Relaxed surfaces of InLiC2O6 (R-3)

Miller indices refer to the conventional cell with roughly a = 4.7 Å, c = 15.4 Å. A slab's termination, or an adsorbate's site, needn't be the most stable one. Unless it was free, the lattice is the bulk crystal's, which may come from another functional.

A (0001) slab (12 C, 6 In, 6 Li and 36 O atoms), relaxed in r2SCAN:
60
Lattice="4.7369 0 0 0 8.2045 0 0 0 29.6498" pbc="T T F"
Li 4.719 8.197 7.787
O 0.667 1.6 8.403
O 1.066 6.809 8.42
C 2.36 6.83 8.442
O 2.95 7.983 8.365
C 0.001 2.724 8.471
O 3.467 2.698 8.461
O 0.657 3.808 8.527
O 3.016 5.758 8.506
In 2.359 1.418 9.729
In 0.004 5.412 9.73
O 4.075 7.103 10.947
O 1.294 8.167 10.946
O 4.132 1.122 10.959
O 1.681 3.007 11.026
C 2.359 4.101 11.012
O 3.641 4.056 11.016
O 1.751 5.231 11.007
C 0.008 8.197 10.953
Li 4.734 2.733 12.286
Li 2.37 6.834 12.265
O 2.986 0.237 13.56
O 1.085 1.393 13.561
C 2.369 1.364 13.568
O 3.038 2.46 13.572
O 0.615 4.345 13.571
C 0 5.473 13.57
O 3.452 5.504 13.569
O 0.667 6.571 13.56
In 0 0 14.825
In 2.368 4.102 14.825
O 4.07 1.634 16.09
C 0 2.732 16.08
O 1.285 2.701 16.081
O 4.122 3.859 16.078
O 1.698 5.744 16.078
C 2.368 6.841 16.082
O 3.652 6.811 16.088
O 1.751 7.968 16.09
Li 2.367 1.37 17.385
Li 0.003 5.471 17.364
O 2.986 2.973 18.642
O 1.096 4.148 18.633
C 2.378 4.104 18.637
O 3.055 5.197 18.624
O 3.443 0.038 18.704
C 4.729 0.008 18.696
O 0.662 1.102 18.703
O 0.605 7.082 18.691
In 4.733 2.792 19.919
In 2.378 6.787 19.92
O 1.721 2.446 21.144
O 4.079 4.397 21.122
C 2.377 1.375 21.207
O 3.671 1.396 21.23
O 1.27 5.507 21.188
C 4.736 5.48 21.179
O 4.07 6.604 21.247
O 1.787 0.221 21.285
Li 0.018 0.008 21.863

A (0001) slab (6 C, 3 In, 3 Li and 18 O atoms), relaxed in r2SCAN with the first 10 atoms held:
30
Lattice="4.7369 0 0 -2.3684 4.1023 0 0 0 28.358" pbc="T T F"
Li 0 2.735 12.273
O 2.985 0.24 13.565
O 1.084 1.397 13.565
C 2.368 1.367 13.568
O 3.037 2.465 13.565
In 0 0 14.825
O -0.668 1.637 16.085
C 0 2.735 16.082
O 1.285 2.705 16.085
O -0.616 3.862 16.085
Li 0 0 7.805
O 0.717 1.665 8.235
O -1.285 2.649 8.235
C 0 2.735 8.226
O 0.568 3.89 8.235
In 2.368 1.367 9.78
C 0 0 10.933
O -0.533 1.168 10.897
O 1.623 3.057 10.897
O -1.091 3.979 10.897
Li 2.368 1.367 17.618
C 0 0 18.693
O 0.642 1.113 18.683
O -1.725 2.99 18.683
O 1.083 4.102 18.683
In 0 2.735 20.035
O 1.711 0.274 21.202
O 3.644 1.345 21.202
C 2.368 1.367 21.204
O 1.75 2.483 21.202

A (10-17) slab (24 C, 12 In, 12 Li and 72 O atoms), relaxed in r2SCAN:
120
Lattice="9.4738 0 0 -2.3684 10.8474 0 0 0 25.9873" pbc="T T F"
O 4.02 4.244 7.216
O -0.784 4.26 7.186
O 6.017 5.146 7.586
O 1.211 5.136 7.656
C -0.056 5.193 7.678
C 4.712 5.203 7.694
Li 7.065 6.745 7.699
O 0.745 0.748 8.196
O 5.474 0.815 8.169
O 4.17 6.22 8.235
O -0.64 6.252 8.184
In 2.392 3.528 8.383
In 7.136 3.456 8.397
O 8.203 1.638 8.528
O 3.457 1.694 8.544
C 0.045 1.681 8.598
C 4.768 1.728 8.605
O 6.45 8.028 8.993
O 0.554 2.772 9.141
O 1.755 8.032 9.101
Li 7.007 0.05 9.2
Li 2.325 0.07 9.204
O 5.291 2.802 9.18
O -1.093 9.003 9.538
C 2.36 9.031 9.604
C 7.101 9 9.555
O 3.652 9.067 9.603
In 0.045 7.202 10.03
In 4.692 7.227 10.043
O 6.441 9.942 10.116
O 1.697 10.011 10.121
O 3.075 4.429 10.186
O 7.811 4.438 10.165
O 5.849 5.415 10.532
O 1.104 5.378 10.555
C 2.384 5.422 10.622
C 7.127 5.445 10.594
O 1.747 0.799 11.052
O 6.485 0.795 11.051
Li 0.012 3.584 11.104
Li 4.747 3.589 11.103
O 2.98 6.439 11.122
O 7.74 6.467 11.065
C 2.364 1.791 11.59
O 3.648 1.816 11.593
C 7.106 1.786 11.583
O 8.392 1.808 11.572
O 0.66 8.056 11.95
O 5.384 8.056 11.937
In 2.352 10.819 12.009
In 7.094 10.814 12.001
O 1.699 2.76 12.104
O 6.447 2.758 12.099
O -1.292 9 12.454
C -0.006 9.021 12.468
O 3.44 8.999 12.479
C 4.725 9.021 12.468
O -0.61 4.433 12.973
O 4.124 4.431 12.986
Li 2.362 7.218 13.009
Li 7.112 7.225 12.978
O 0.61 10.009 13.014
O 5.349 10.011 13.001
C 0.006 5.422 13.519
O 1.292 5.442 13.534
C 4.749 5.421 13.52
O 6.034 5.443 13.508
O 0.669 0.835 13.883
O 5.395 0.837 13.889
In 2.38 3.629 13.986
In 7.122 3.623 13.978
O -0.66 6.386 14.037
O 4.089 6.386 14.05
C 0.004 1.804 14.397
O 3.451 1.787 14.415
C 4.736 1.809 14.405
O 8.194 1.779 14.394
Li 2.356 0.011 14.884
Li 7.096 0.007 14.884
O 0.621 2.796 14.935
O 5.357 2.8 14.936
O 1.734 7.975 14.922
O 6.493 8.004 14.865
C 2.347 8.998 15.393
C 7.09 9.021 15.365
O -1.104 9.065 15.432
O 3.625 9.027 15.455
O 1.662 10.005 15.822
O 6.398 10.014 15.801
O 7.776 4.431 15.866
O 3.033 4.5 15.871
In 4.782 7.216 15.944
In -0.045 7.24 15.957
O 1.093 5.439 16.45
C 2.373 5.442 16.432
O 5.822 5.375 16.384
C 7.114 5.412 16.383
O 1.815 0.823 16.846
O 6.551 0.793 16.807
Li 0.043 3.525 16.783
Li 4.835 3.545 16.787
O 7.719 6.41 16.886
O 3.024 6.414 16.995
C 2.323 1.914 17.389
C 7.074 1.867 17.383
O 8.385 1.901 17.443
O 3.639 1.958 17.459
In 4.706 0.139 17.59
In 9.45 0.067 17.604
O 1.623 2.847 17.791
O 6.368 2.78 17.818
O 0.64 8.191 17.804
O 5.303 8.222 17.752
Li 2.408 7.698 18.288
C 0.056 9.25 18.309
C 4.762 9.24 18.294
O -1.211 9.306 18.332
O 3.456 9.296 18.401
O 0.784 10.182 18.801
O 5.454 10.198 18.771

A (10-14) slab (8 C, 4 In, 4 Li and 24 O atoms), relaxed in r2SCAN:
40
Lattice="4.7369 0 0 0 7.4807 0 0 0 24.2564" pbc="T T F"
O 3.991 5.471 7.145
O 0.681 1.746 7.249
C 0.008 2.589 7.843
O 3.43 2.608 7.769
O 1.22 6.262 7.845
C 4.666 6.263 7.888
Li 2.272 0.822 7.979
In 2.38 4.437 8.083
O 0.551 3.515 8.622
O 4.05 7.079 8.682
O 1.747 1.038 9.975
O 3.064 4.792 10.069
O 3.656 1.877 10.743
Li 0.01 3.707 10.716
O 1.096 5.603 10.701
In 4.731 7.475 10.693
C 2.371 1.854 10.75
C 2.378 5.628 10.767
O 1.712 2.652 11.507
O 2.979 6.475 11.516
O 0.657 0.348 12.75
O 4.126 4.006 12.741
O 3.449 1.122 13.513
C 4.735 1.145 13.506
C 4.728 4.852 13.489
Li 2.359 6.774 13.541
In 2.375 3.005 13.563
O 1.272 4.878 13.556
O 4.042 5.688 14.187
O 0.621 1.962 14.281
O 3.055 3.401 15.575
O 1.818 6.965 15.634
In 4.726 6.044 16.173
Li 0.097 2.177 16.277
C 2.361 0.41 16.413
O 1.149 4.219 16.411
C 2.439 4.217 16.368
O 3.676 0.392 16.487
O 1.687 1.253 17.008
O 3.114 5.009 17.112
